Relaxed surfaces of AgSbSe (Pnma)

Miller indices refer to the conventional cell with roughly a = 12.9 Å, b = 4.4 Å, c = 6.4 Å. A slab's termination, or an adsorbate's site, needn't be the most stable one. Unless it was free, the lattice is the bulk crystal's, which may come from another functional.

A (100) slab (4 Ag, 4 Sb and 4 Se atoms), relaxed in r2SCAN+rVV10:
12
Lattice="4.2949 0 0 0 6.3514 0 0 0 25.141" pbc="T T F"
Se 1.074 1.925 7.171
Ag 3.221 3.245 7.722
Sb 3.221 5.497 9.196
Sb 1.074 1.035 9.566
Se 3.221 4.439 11.53
Ag 1.074 2.927 11.573
Se 1.074 1.263 13.611
Ag 3.221 6.103 13.568
Sb 3.221 4.211 15.575
Sb 1.074 2.321 15.945
Ag 1.074 0.069 17.419
Se 3.221 5.1 17.97

A (013) slab (24 Ag, 24 Sb and 24 Se atoms), relaxed in r2SCAN+rVV10 with the first 24 atoms held:
72
Lattice="12.7042 0 0 0 14.365 0 0 0 25.0717" pbc="T T F"
Se 2.12 0.605 10.998
Se 4.233 7.788 10.998
Sb 6.13 0.496 11.219
Sb 0.223 7.678 11.219
Ag 4.158 5.197 11.396
Ag 2.194 12.38 11.396
Ag 10.51 0.221 11.777
Ag 8.547 7.403 11.777
Sb 12.482 4.922 11.954
Sb 6.575 12.105 11.954
Se 8.472 4.813 12.175
Se 10.585 11.996 12.175
Se 2.12 4.457 12.897
Se 4.233 11.64 12.897
Sb 6.13 4.348 13.118
Sb 0.223 11.531 13.118
Ag 2.194 1.867 13.295
Ag 4.158 9.05 13.295
Ag 10.51 4.073 13.676
Ag 8.547 11.256 13.676
Sb 6.575 1.592 13.853
Sb 12.482 8.774 13.853
Se 10.585 1.483 14.074
Se 8.472 8.665 14.074
Se 3.317 7.068 7.133
Se 3.035 14.251 7.133
Sb 5.858 7.097 7.31
Sb 0.494 14.279 7.31
Sb 6.541 4.415 8.002
Sb 12.516 11.598 8.002
Se 10.759 4.026 8.095
Se 8.297 11.209 8.095
Ag 2.559 5.15 8.657
Ag 3.793 12.333 8.657
Ag 10.397 6.222 9.19
Ag 8.659 13.404 9.19
Ag 4.121 0.896 9.279
Ag 2.231 8.078 9.279
Se 4.562 3.576 9.352
Sb 0.299 3.791 9.351
Se 1.79 10.758 9.352
Sb 6.053 10.973 9.351
Ag 8.648 3.936 9.707
Ag 10.409 11.119 9.707
Sb 12.552 1.009 9.955
Sb 6.504 8.192 9.955
Se 8.467 1.22 10.347
Se 10.589 8.403 10.347
Se 4.237 0.868 14.725
Se 2.115 8.05 14.725
Sb 0.152 1.079 15.116
Sb 6.2 8.261 15.116
Ag 2.295 5.334 15.365
Ag 4.057 12.517 15.365
Sb 6.652 5.479 15.721
Se 10.914 5.695 15.719
Sb 12.405 12.662 15.721
Se 8.142 12.877 15.719
Ag 8.583 1.192 15.793
Ag 10.473 8.375 15.793
Ag 4.045 3.048 15.881
Ag 2.307 10.231 15.881
Ag 8.911 4.12 16.415
Ag 10.145 11.303 16.415
Se 4.407 5.244 16.976
Se 1.945 12.426 16.976
Sb 0.188 4.855 17.07
Sb 6.164 12.038 17.07
Sb 12.21 2.174 17.761
Sb 6.846 9.356 17.761
Se 9.669 2.202 17.938
Se 9.387 9.385 17.938

A (321) slab (24 Ag, 24 Sb and 24 Se atoms), relaxed in r2SCAN+rVV10 with the first 24 atoms held:
72
Lattice="13.4092 0 0 -4.6412 14.0941 0 0 0 24.3032" pbc="T T F"
Se 1.21 0.425 10.892
Se 4.906 2.77 10.893
Sb 6.048 12.403 10.867
Sb 8.368 4.954 11.06
Ag -1.934 7.66 11.11
Ag 1.762 9.87 11.177
Ag 6.491 0.701 11.293
Ag 10.187 2.911 11.36
Sb -0.115 5.616 11.409
Se 3.348 7.801 11.576
Se 7.044 10.146 11.578
Sb -2.435 12.262 11.602
Se 8.602 1.306 12.725
Se -1.111 3.651 12.727
Sb 0.031 13.284 12.701
Sb 2.352 5.835 12.894
Ag 5.459 8.541 12.944
Ag 9.155 10.751 13.01
Ag 0.474 1.581 13.127
Ag 4.171 3.792 13.193
Sb 7.278 6.497 13.243
Se -2.669 8.681 13.41
Se 1.027 11.027 13.412
Sb 4.957 13.143 13.436
Se 4.354 1.75 7.139
Sb 6.502 3.179 7.236
Sb 5.239 10.825 7.302
Se 7.762 12.16 7.4
Sb -1.059 3.646 7.656
Sb 9.542 10.341 7.728
Se 2.132 5.798 7.821
Se 5.799 8.436 7.792
Ag 8.495 1.902 8.521
Ag 0.569 7.586 8.529
Ag 0.135 13.693 8.5
Ag -1.861 5.851 8.921
Sb -1.603 11.661 8.946
Se 2.69 13.646 8.995
Se 11.02 1.913 9.06
Ag 4.13 6.885 9.205
Ag 2.966 1.726 9.352
Sb 1.187 3.947 9.356
Ag 7.821 9.017 9.396
Ag 7.916 13.847 9.424
Sb 5.896 4.714 9.56
Se 9.31 6.882 9.66
Sb 3.672 11.361 9.703
Se -0.465 9.462 9.795
Se 2.702 1.989 14.508
Sb 11.974 0.091 14.6
Se 6.336 4.57 14.643
Sb 9.75 6.737 14.743
Ag 7.825 2.434 14.907
Sb 1.05 7.504 14.947
Ag 3.089 11.698 14.88
Ag -0.729 9.725 14.952
Ag 11.516 4.566 15.099
Se 4.626 9.538 15.243
Se 8.315 11.9 15.308
Ag 4.098 5.601 15.383
Sb -0.801 13.885 15.357
Ag 1.668 3.866 15.775
Ag 7.151 9.549 15.782
Ag -2.54 11.853 15.803
Se 9.847 3.016 16.511
Se 0.105 5.654 16.482
Sb 6.104 1.111 16.575
Sb 3.295 7.805 16.648
Se 3.243 13.386 16.903
Sb 10.407 0.627 17.001
Sb 9.144 8.272 17.067
Se -2.117 9.702 17.165

A (321) slab (24 Ag, 24 Sb and 24 Se atoms), relaxed in r2SCAN+rVV10 with the first 24 atoms held:
72
Lattice="13.4092 0 0 -4.6412 14.0941 0 0 0 24.3032" pbc="T T F"
Se 1.21 0.425 10.892
Se 4.906 2.77 10.893
Sb 6.048 12.403 10.867
Sb 8.368 4.954 11.06
Ag -1.934 7.66 11.11
Ag 1.762 9.87 11.177
Ag 6.491 0.701 11.293
Ag 10.187 2.911 11.36
Sb -0.115 5.616 11.409
Se 3.348 7.801 11.576
Se 7.044 10.146 11.578
Sb -2.435 12.262 11.602
Se 8.602 1.306 12.725
Se -1.111 3.651 12.727
Sb 0.031 13.284 12.701
Sb 2.352 5.835 12.894
Ag 5.459 8.541 12.944
Ag 9.155 10.751 13.01
Ag 0.474 1.581 13.127
Ag 4.171 3.792 13.193
Sb 7.278 6.497 13.243
Se -2.669 8.681 13.41
Se 1.027 11.027 13.412
Sb 4.957 13.143 13.436
Se 4.379 1.749 7.134
Sb 6.534 3.15 7.259
Sb 5.239 10.831 7.287
Se 7.758 12.159 7.37
Sb -1.048 3.641 7.656
Sb 9.535 10.333 7.705
Se 2.123 5.803 7.829
Se 5.788 8.439 7.772
Ag 0.516 7.56 8.52
Ag 0.114 13.679 8.49
Ag 8.525 1.868 8.559
Ag 11.47 5.813 8.9
Sb -1.619 11.65 8.944
Se 2.672 13.64 8.992
Se 11.048 1.897 9.074
Ag 4.13 6.888 9.202
Ag 2.972 1.729 9.35
Sb 1.188 3.95 9.366
Ag 7.8 9.036 9.378
Ag 7.934 13.818 9.41
Sb 5.9 4.711 9.56
Se 9.294 6.91 9.689
Sb 3.675 11.36 9.694
Se -0.464 9.464 9.794
Se 2.701 1.987 14.51
Sb 11.971 0.091 14.609
Se 6.352 4.541 14.614
Sb 9.746 6.74 14.743
Ag 7.846 2.415 14.925
Sb 1.049 7.501 14.937
Ag 3.071 11.728 14.893
Ag -0.735 9.722 14.953
Ag 11.516 4.564 15.101
Se 4.598 9.555 15.229
Se 8.333 11.906 15.311
Ag 4.176 5.638 15.404
Sb -0.785 13.896 15.359
Ag 7.121 9.584 15.744
Ag 1.721 3.891 15.783
Ag -2.519 11.866 15.813
Se 9.858 3.013 16.531
Se 0.114 5.649 16.474
Sb 6.111 1.118 16.598
Sb 3.284 7.81 16.647
Se 3.247 13.387 16.933
Sb 10.407 0.62 17.016
Sb 9.112 8.301 17.045
Se -2.142 9.702 17.169

A (312) slab (20 Ag, 20 Sb and 20 Se atoms), relaxed in r2SCAN+rVV10 with the first 24 atoms held:
60
Lattice="10.6828 0 0 -0.3228 14.8351 0 0 0 25.303" pbc="T T F"
Ag 10.169 1.122 11.19
Se 7.55 1.15 11.288
Sb 4.081 3.331 11.344
Se 0.159 13.516 11.29
Ag 2.778 13.616 11.269
Sb 6.763 10.629 11.543
Sb 3.92 11.13 11.573
Sb 6.924 3.592 11.773
Se 3.456 5.774 11.829
Ag 7.905 8.143 11.847
Se -0.159 8.243 11.827
Ag 0.836 5.802 11.927
Ag 6.393 14.638 13.376
Sb 0.628 2.013 13.53
Se 7.388 12.198 13.476
Ag 10.008 12.298 13.456
Se 3.773 14.667 13.474
Sb 3.31 9.31 13.73
Sb 0.467 9.812 13.76
Sb 3.471 2.274 13.959
Se 0.003 4.455 14.016
Ag 4.451 6.824 14.034
Se 7.071 6.924 14.013
Ag 8.066 4.484 14.113
Se 7.171 10.822 7.4
Se 0.077 7.826 7.487
Sb 1.041 14.053 7.503
Ag 8.472 8.738 8.266
Ag 5.088 10.027 8.446
Se 0.655 1.391 8.605
Se 3.385 13.671 8.614
Sb 1.191 6.055 8.916
Sb 7.555 4.557 9.155
Sb 10.252 12.117 9.272
Sb 7.371 12.498 9.359
Ag 0.284 9.504 9.52
Se 6.991 7.033 9.614
Se 3.03 9.542 9.735
Ag 3.009 1.345 9.763
Sb 10.243 4.156 10.012
Ag 5.522 0.028 10.087
Ag 4.519 7.468 10.102
Ag 2.03 5.577 15.216
Ag 2.711 12.973 15.201
Sb 7.992 1.45 15.291
Ag 4.543 4.26 15.54
Se 4.199 10.899 15.568
Se 0.238 13.407 15.689
Ag 6.946 10.936 15.783
Sb -0.142 7.942 15.944
Sb 7.66 8.323 16.031
Sb -0.003 1.049 16.148
Sb 6.039 14.386 16.387
Se 6.897 4.214 16.699
Se 3.844 6.769 16.689
Ag 2.142 10.413 16.858
Ag 9.441 11.702 17.037
Sb 6.189 6.387 17.8
Se 7.152 12.615 17.816
Se 0.058 9.619 17.903

A (221) slab (24 Ag, 24 Sb and 24 Se atoms), relaxed in r2SCAN+rVV10 with the first 28 atoms held:
72
Lattice="13.4092 0 0 1.3756 13.3398 0 0 0 25.6187" pbc="T T F"
Ag 10.187 1.354 10.669
Sb 8.368 3.419 10.654
Sb 13.294 4.026 11.09
Ag 11.475 6.092 11.075
Ag 1.762 8.272 11.445
Sb 6.048 10.823 11.486
Se 3.348 6.167 11.556
Se 9.978 12.916 11.801
Se 7.044 8.49 11.88
Se 12.298 1.899 12.126
Sb 10.974 10.583 12.195
Ag 1.85 13.134 12.237
Ag 4.171 1.974 12.607
Sb 2.352 4.04 12.591
Sb 7.278 4.647 13.028
Ag 5.459 6.712 13.012
Ag 9.155 8.892 13.382
Sb 13.44 11.444 13.424
Se 10.74 6.788 13.493
Se 2.585 0.196 13.739
Se 1.027 9.11 13.817
Se 6.281 2.519 14.063
Sb 4.957 11.203 14.132
Ag 7.867 0.415 14.174
Ag 11.563 2.594 14.544
Sb 9.744 4.66 14.528
Ag 12.851 7.333 14.949
Sb 1.261 5.267 14.965
Sb 12.376 2.65 7.129
Se 2.187 4.726 7.662
Sb 5.217 9.726 7.678
Se 5.794 7.292 7.813
Se 7.738 11.031 7.881
Sb 9.532 9.174 8.036
Se 10.741 0.922 8.141
Ag 11.356 4.666 8.51
Ag 13.852 6.311 8.47
Sb 1.172 2.721 8.903
Sb 6.042 3.364 9.084
Ag 4.281 5.515 9.168
Ag 13.547 12.451 9.213
Ag 7.75 7.719 9.512
Sb 11.778 10.303 9.464
Se 9.288 5.609 9.672
Se 2.628 12.206 9.808
Se 12.95 8.042 10.03
Ag 2.837 0.902 10.073
Sb 3.707 9.865 10.164
Ag 8.097 12.199 10.154
Se 5.333 1.244 10.323
Se 4.296 7.442 15.295
Ag 6.792 7.784 15.546
Ag 2.908 9.827 15.465
Sb 7.297 12.161 15.454
Se 10.088 0.645 15.589
Se 8.377 9.82 15.811
Se 0.342 3.078 15.947
Ag 1.88 0.967 16.106
Sb 12.636 11.723 16.155
Ag 10.867 9.575 16.405
Ag 5.348 3.172 16.451
Sb 3.588 5.322 16.535
Sb 8.457 5.965 16.716
Ag 9.186 2.376 17.148
Ag 11.683 4.02 17.109
Se 12.297 7.764 17.477
Sb 1.472 12.852 17.582
Se 3.267 10.995 17.738
Se 3.835 1.394 17.806
Sb 5.788 12.3 17.94
Se 7.442 3.96 17.956
Sb 10.663 6.036 18.49

A (210) slab (12 Ag, 12 Sb and 12 Se atoms), relaxed in r2SCAN+rVV10 with the first 16 atoms held:
36
Lattice="6.3514 0 0 0 15.3356 0 0 0 24.6486" pbc="T T F"
Sb 0.939 0.034 10.333
Sb 2.237 7.702 10.333
Ag 6.035 4.497 10.758
Ag 3.492 12.164 10.758
Ag 2.859 1.667 11.437
Ag 0.317 9.335 11.437
Sb 4.114 6.13 11.862
Sb 5.413 13.798 11.862
Se 1.185 3.356 12.579
Se 1.99 11.024 12.579
Se 4.361 0.403 13.174
Se 5.166 8.07 13.174
Sb 2.237 5.296 13.891
Sb 0.939 12.964 13.891
Ag 6.035 2.091 14.316
Ag 3.492 9.759 14.316
Sb 5.79 0.957 8.13
Sb 3.738 8.625 8.13
Ag 5.845 7.095 8.479
Ag 3.682 14.762 8.479
Ag 4.027 5.092 8.687
Ag 5.5 12.76 8.687
Se 1.449 5.598 8.997
Se 1.727 13.266 8.997
Se 4.422 2.681 9.539
Se 5.105 10.349 9.539
Ag 0.477 7.215 15.017
Ag 2.698 14.883 15.017
Sb 3.917 3.547 15.461
Sb 5.61 11.215 15.461
Se 0.972 1.074 16.371
Se 2.204 8.742 16.371
Se 5.825 5.032 16.537
Se 3.703 12.7 16.537
Sb 1.535 3.356 17.302
Sb 1.64 11.024 17.302

A (010) slab (20 Ag, 20 Sb and 20 Se atoms), relaxed in r2SCAN+rVV10:
60
Lattice="6.3514 0 0 0 12.7042 0 0 0 33.7268" pbc="T T F"
Sb 3.964 0.39 7.171
Sb 5.563 6.742 7.171
Se 5.525 2.395 7.253
Se 4.002 8.747 7.253
Ag 4.274 4.475 8.157
Ag 5.253 10.827 8.157
Se 1.866 4.687 9.111
Se 1.31 11.039 9.111
Sb 2.257 0.728 9.405
Sb 0.919 7.08 9.405
Ag 0.2 2.607 9.642
Ag 2.975 8.959 9.642
Ag 3.462 4.456 11.15
Ag 6.065 10.809 11.15
Sb 4.117 0.077 11.513
Sb 5.41 6.429 11.513
Se 5.102 2.443 11.763
Se 4.425 8.795 11.763
Se 2.05 4.426 13.454
Se 1.126 10.778 13.454
Sb 2.248 0.373 13.681
Sb 0.927 6.725 13.681
Ag 0.407 2.414 13.865
Ag 2.769 8.767 13.865
Ag 3.479 4.174 15.612
Ag 6.048 10.526 15.612
Sb 5.404 6.164 15.789
Sb 4.123 12.516 15.789
Se 5.168 2.16 15.923
Se 4.359 8.512 15.923
Se 1.992 4.192 17.803
Se 1.183 10.544 17.803
Sb 2.229 0.188 17.938
Sb 0.947 6.54 17.938
Ag 0.303 2.178 18.115
Ag 2.873 8.53 18.115
Ag 3.583 3.938 19.862
Ag 5.945 10.29 19.862
Sb 5.424 5.979 20.046
Sb 4.103 12.331 20.046
Se 5.226 1.926 20.272
Se 4.301 8.278 20.272
Se 1.927 3.909 21.963
Se 1.249 10.261 21.963
Sb 0.941 6.275 22.214
Sb 2.234 12.627 22.214
Ag 0.286 1.896 22.577
Ag 2.889 8.248 22.577
Ag 3.376 3.745 24.085
Ag 6.151 10.097 24.085
Sb 5.432 5.624 24.322
Sb 4.095 11.976 24.322
Se 5.042 1.665 24.616
Se 4.485 8.018 24.616
Ag 1.098 1.877 25.57
Ag 2.077 8.23 25.57
Se 2.349 3.957 26.474
Se 0.826 10.309 26.474
Sb 0.788 5.962 26.556
Sb 2.388 12.314 26.556

A (211) slab (16 Ag, 16 Sb and 16 Se atoms), relaxed in r2SCAN+rVV10:
48
Lattice="7.6672 0 0 -2.8556 14.5612 0 0 0 26.5332" pbc="T T F"
Se 0.282 8.716 7.223
Sb 3.842 10.586 7.9
Se 6.857 1.809 8.024
Ag 1.074 6.624 8.266
Sb 5.34 3.719 8.42
Ag 5.648 8.718 8.51
Sb 2.732 2.569 8.858
Sb 1.292 10.212 9.068
Se 4.692 12.257 9.694
Ag 6.347 0.073 9.797
Se 1.805 4.805 9.764
Ag -0.448 12.06 10.036
Se 5.609 6.895 10.431
Ag -0.751 4.607 10.507
Se 1.152 14.004 10.809
Sb 1.659 8.389 11.236
Ag 3.336 6.187 11.464
Sb 3.03 1.704 11.568
Sb 0.278 0.89 11.929
Ag 5.062 10.869 11.888
Sb -1.072 8.537 12.157
Se 6.962 3.146 12.661
Se 2.619 10.217 12.777
Ag 1.165 12.405 12.87
Ag 4.546 2.809 13.663
Se 3.093 4.997 13.756
Se -1.251 12.068 13.872
Sb -0.884 6.677 14.376
Ag 0.649 4.344 14.645
Sb -2.234 14.324 14.604
Sb 2.681 13.51 14.965
Ag 2.375 9.027 15.069
Sb 4.052 6.824 15.297
Se 4.559 1.209 15.724
Ag -1.205 10.606 16.027
Se 0.102 8.319 16.102
Ag 6.159 3.154 16.497
Ag 2.219 0.58 16.736
Se 1.019 2.957 16.84
Se 3.906 10.409 16.769
Sb 4.419 5.002 17.466
Sb 2.979 12.645 17.675
Ag 0.063 6.496 18.023
Sb 0.371 11.495 18.113
Ag 4.638 8.59 18.267
Se -1.146 13.405 18.509
Sb 1.869 4.628 18.633
Se 5.429 6.498 19.311

A (201) slab (24 Ag, 24 Sb and 24 Se atoms), relaxed in r2SCAN+rVV10 with the first 28 atoms held:
72
Lattice="8.5897 0 0 0 17.9655 0 0 0 27.9104" pbc="T T F"
Ag 3.221 1.326 11.691
Ag 7.516 1.326 11.691
Sb 3.221 16.539 11.728
Sb 7.516 16.539 11.728
Ag 1.074 4.96 12.549
Ag 5.369 4.96 12.549
Sb 3.221 8.474 12.646
Sb 7.516 8.474 12.646
Se 1.074 2.335 12.807
Se 5.369 2.335 12.807
Se 1.074 11.887 13.376
Se 5.369 11.887 13.376
Se 3.221 6.075 13.558
Se 7.516 6.075 13.558
Se 3.221 15.626 14.127
Se 7.516 15.626 14.127
Sb 1.074 9.487 14.288
Sb 5.369 9.487 14.288
Ag 3.221 13.002 14.385
Ag 7.516 13.002 14.385
Sb 1.074 1.422 15.206
Sb 5.369 1.422 15.206
Ag 1.074 16.636 15.243
Ag 5.369 16.636 15.243
Sb 3.221 3.065 16.219
Sb 7.516 3.065 16.219
Ag 3.221 5.817 16.183
Ag 7.516 5.817 16.183
Sb 3.221 13.862 7.756
Sb 7.516 4.107 8.113
Sb 3.221 4.212 8.115
Se 0.875 15.586 8.475
Se 5.567 15.586 8.475
Ag 3.221 16.638 8.536
Ag 1.064 0.315 8.827
Ag 5.378 0.315 8.827
Se 0.908 7.538 8.944
Se 5.534 7.538 8.944
Se 7.516 11.515 8.883
Se 7.516 1.684 9.077
Se 3.221 1.759 9.074
Sb 1.038 5.142 9.805
Sb 5.405 5.142 9.805
Se 3.221 12.575 9.794
Ag 3.221 7.974 9.92
Ag 7.516 9.145 9.968
Ag 0.376 11.745 10.904
Ag 6.066 11.745 10.904
Sb 1.049 14.726 10.965
Sb 5.393 14.726 10.965
Se 7.516 10.81 16.871
Ag 1.311 9.465 17.114
Ag 5.131 9.465 17.114
Sb 3.221 12.763 17.18
Sb 7.516 13.374 17.157
Se 1.033 6.847 17.334
Se 5.409 6.847 17.334
Ag 7.516 17.223 17.826
Se 1.259 16.281 17.889
Se 5.183 16.281 17.889
Se 7.516 1.842 18.512
Se 3.221 10.553 18.471
Ag 3.221 17.836 18.46
Se 3.221 2.372 18.729
Sb 1.188 13.89 18.882
Sb 5.254 13.89 18.882
Ag 7.516 9.48 18.998
Ag 0.897 3.389 19.178
Ag 5.545 3.389 19.178
Sb 0.421 6 19.697
Sb 6.021 6 19.697
Sb 7.516 7.912 21.124

A (201) slab (40 Ag, 40 Sb and 40 Se atoms), relaxed in r2SCAN+rVV10 with the first 28 atoms held:
120
Lattice="8.5897 0 0 0 17.9655 0 0 0 36.8932" pbc="T T F"
Sb 3.221 3.065 16.219
Sb 7.516 3.065 16.219
Ag 3.221 5.817 16.183
Ag 7.516 5.817 16.183
Ag 1.074 9.45 17.04
Ag 5.369 9.45 17.04
Sb 3.221 12.965 17.137
Sb 7.516 12.965 17.137
Se 1.074 6.826 17.298
Se 5.369 6.826 17.298
Se 1.074 16.378 17.867
Se 5.369 16.378 17.867
Se 3.221 10.565 18.05
Se 7.516 10.565 18.05
Se 3.221 2.152 18.619
Se 7.516 2.152 18.619
Sb 1.074 13.978 18.779
Sb 5.369 13.978 18.779
Ag 3.221 17.493 18.876
Ag 7.516 17.493 18.876
Ag 1.074 3.161 19.734
Ag 5.369 3.161 19.734
Sb 1.074 5.913 19.698
Sb 5.369 5.913 19.698
Sb 3.221 7.555 20.71
Sb 7.516 7.555 20.71
Ag 3.221 10.308 20.674
Ag 7.516 10.308 20.674
Sb 3.221 13.875 7.796
Sb 7.516 4.083 8.099
Sb 3.221 4.168 8.124
Se 0.888 15.574 8.51
Se 5.555 15.574 8.51
Ag 3.221 16.652 8.599
Se 7.516 11.484 8.829
Ag 1.063 0.316 8.858
Ag 5.379 0.316 8.858
Se 0.895 7.526 8.953
Se 5.547 7.526 8.953
Se 7.516 1.676 9.095
Se 3.221 1.746 9.15
Sb 1.032 5.119 9.798
Sb 5.41 5.119 9.798
Se 3.221 12.58 9.836
Ag 3.221 7.951 9.852
Ag 7.516 9.146 9.976
Ag 0.382 11.714 10.849
Ag 6.06 11.714 10.849
Sb 1.005 14.697 10.997
Sb 5.438 14.697 10.997
Ag 7.516 1.386 11.729
Sb 7.516 16.58 11.731
Ag 3.221 1.204 11.774
Sb 3.221 16.435 11.789
Ag 1.083 4.96 12.538
Ag 5.359 4.96 12.538
Sb 3.221 8.499 12.599
Sb 7.516 8.473 12.641
Se 1.098 2.337 12.822
Se 5.345 2.337 12.822
Se 1.091 11.844 13.323
Se 5.351 11.844 13.323
Se 3.221 6.102 13.542
Se 7.516 6.068 13.555
Se 7.516 15.595 14.121
Se 3.221 15.636 14.226
Sb 1.084 9.446 14.291
Sb 5.359 9.446 14.291
Ag 7.516 12.945 14.362
Ag 3.221 13.012 14.364
Sb 1.072 1.423 15.217
Sb 5.371 1.423 15.217
Ag 1.027 16.644 15.256
Ag 5.415 16.644 15.256
Ag 1.262 13.982 21.535
Ag 5.18 13.982 21.535
Sb 3.221 17.447 21.593
Sb 7.516 17.578 21.64
Se 1.074 11.353 21.704
Se 5.369 11.353 21.704
Se 7.516 15.059 22.145
Se 1.115 2.909 22.371
Se 5.327 2.909 22.371
Se 3.221 15.14 22.756
Ag 7.516 4.097 23.144
Se 3.221 6.699 23.17
Se 7.516 6.738 23.161
Sb 1.141 0.501 23.293
Sb 5.302 0.501 23.293
Ag 3.221 4.072 23.459
Sb 1.113 10.457 24.103
Sb 5.329 10.457 24.103
Ag 1.083 7.672 24.481
Ag 5.36 7.672 24.481
Ag 7.516 14.787 24.693
Sb 7.516 12.032 25.117
Sb 3.221 12.19 25.088
Ag 3.221 14.996 25.498
Se 7.516 1.718 25.844
Sb 7.516 4.293 26.003
Ag 1.333 0.424 26.15
Ag 5.11 0.424 26.15
Sb 3.221 3.782 26.19
Se 0.866 15.787 26.188
Se 5.576 15.787 26.188
Ag 3.221 8.581 26.266
Ag 7.516 8.228 26.363
Se 1.155 7.289 27.204
Se 5.288 7.289 27.204
Se 7.516 10.746 27.366
Se 3.221 11.017 27.404
Se 3.221 1.554 27.471
Sb 1.097 4.791 27.844
Sb 5.345 4.791 27.844
Ag 7.516 0.385 27.986
Ag 1.003 12.197 27.976
Ag 5.439 12.197 27.976
Sb 0.401 14.793 28.52
Sb 6.042 14.793 28.52
Sb 7.516 16.662 30.034

A (321) slab (24 Ag, 24 Sb and 24 Se atoms), relaxed in r2SCAN+rVV10 with the first 30 atoms held:
72
Lattice="13.4092 0 0 -4.6412 14.0941 0 0 0 26.1369" pbc="T T F"
Sb 8.368 4.954 11.06
Ag -1.934 7.66 11.11
Ag 1.762 9.87 11.177
Ag 6.491 0.701 11.293
Ag 10.187 2.911 11.36
Sb -0.115 5.616 11.409
Se 3.348 7.801 11.576
Se 7.044 10.146 11.578
Sb -2.435 12.262 11.602
Se 8.602 1.306 12.725
Se -1.111 3.651 12.727
Sb 0.031 13.284 12.701
Sb 2.352 5.835 12.894
Ag 5.459 8.541 12.944
Ag 9.155 10.751 13.01
Ag 0.474 1.582 13.127
Ag 4.171 3.792 13.193
Sb 7.278 6.497 13.243
Se -2.669 8.682 13.41
Se 1.027 11.027 13.412
Sb 4.957 13.143 13.436
Sb 12.065 0.07 14.535
Se 2.585 2.187 14.559
Se 6.281 4.532 14.561
Sb 9.744 6.716 14.728
Ag -0.558 9.422 14.777
Ag 3.138 11.632 14.844
Ag 7.867 2.462 14.96
Ag 11.563 4.672 15.027
Sb 1.261 7.378 15.077
Sb 5.037 10.906 7.747
Se 5.502 8.43 7.836
Se 2.033 5.99 7.913
Sb 11.386 4.597 8.045
Se 10.65 2.268 8.783
Se 2.696 13.901 8.817
Sb 0.691 4.175 9.124
Ag 1.209 8.05 9.063
Ag 8.028 2.336 9.183
Sb 6.174 4.451 9.281
Ag 4.236 6.471 9.317
Se 9.844 6.388 9.421
Se -0.54 9.692 9.844
Sb -0.333 12.305 9.767
Sb 3.491 11.788 10.028
Sb 6.327 12.126 10.067
Ag 6.409 8.046 10.203
Ag 11.855 0.658 10.55
Ag 2.46 2.499 10.51
Se 1.041 0.39 10.843
Se 4.93 2.816 10.899
Se 4.699 9.517 15.237
Se 8.588 11.942 15.294
Ag 7.169 9.833 15.627
Ag -2.226 11.674 15.587
Ag 3.22 4.286 15.934
Sb 3.302 0.207 16.07
Sb 6.138 0.544 16.109
Se 10.17 2.641 16.293
Sb 9.962 0.028 16.37
Se -0.215 5.944 16.716
Ag 5.393 5.862 16.82
Sb 3.455 7.881 16.856
Sb 8.938 8.157 17.013
Ag 1.601 9.996 16.954
Ag 8.42 4.282 17.074
Se 2.292 12.525 17.32
Se -1.021 10.064 17.354
Sb -1.757 7.736 18.092
Se 7.596 6.343 18.224
Se 4.127 3.902 18.3
Sb 4.592 1.426 18.39
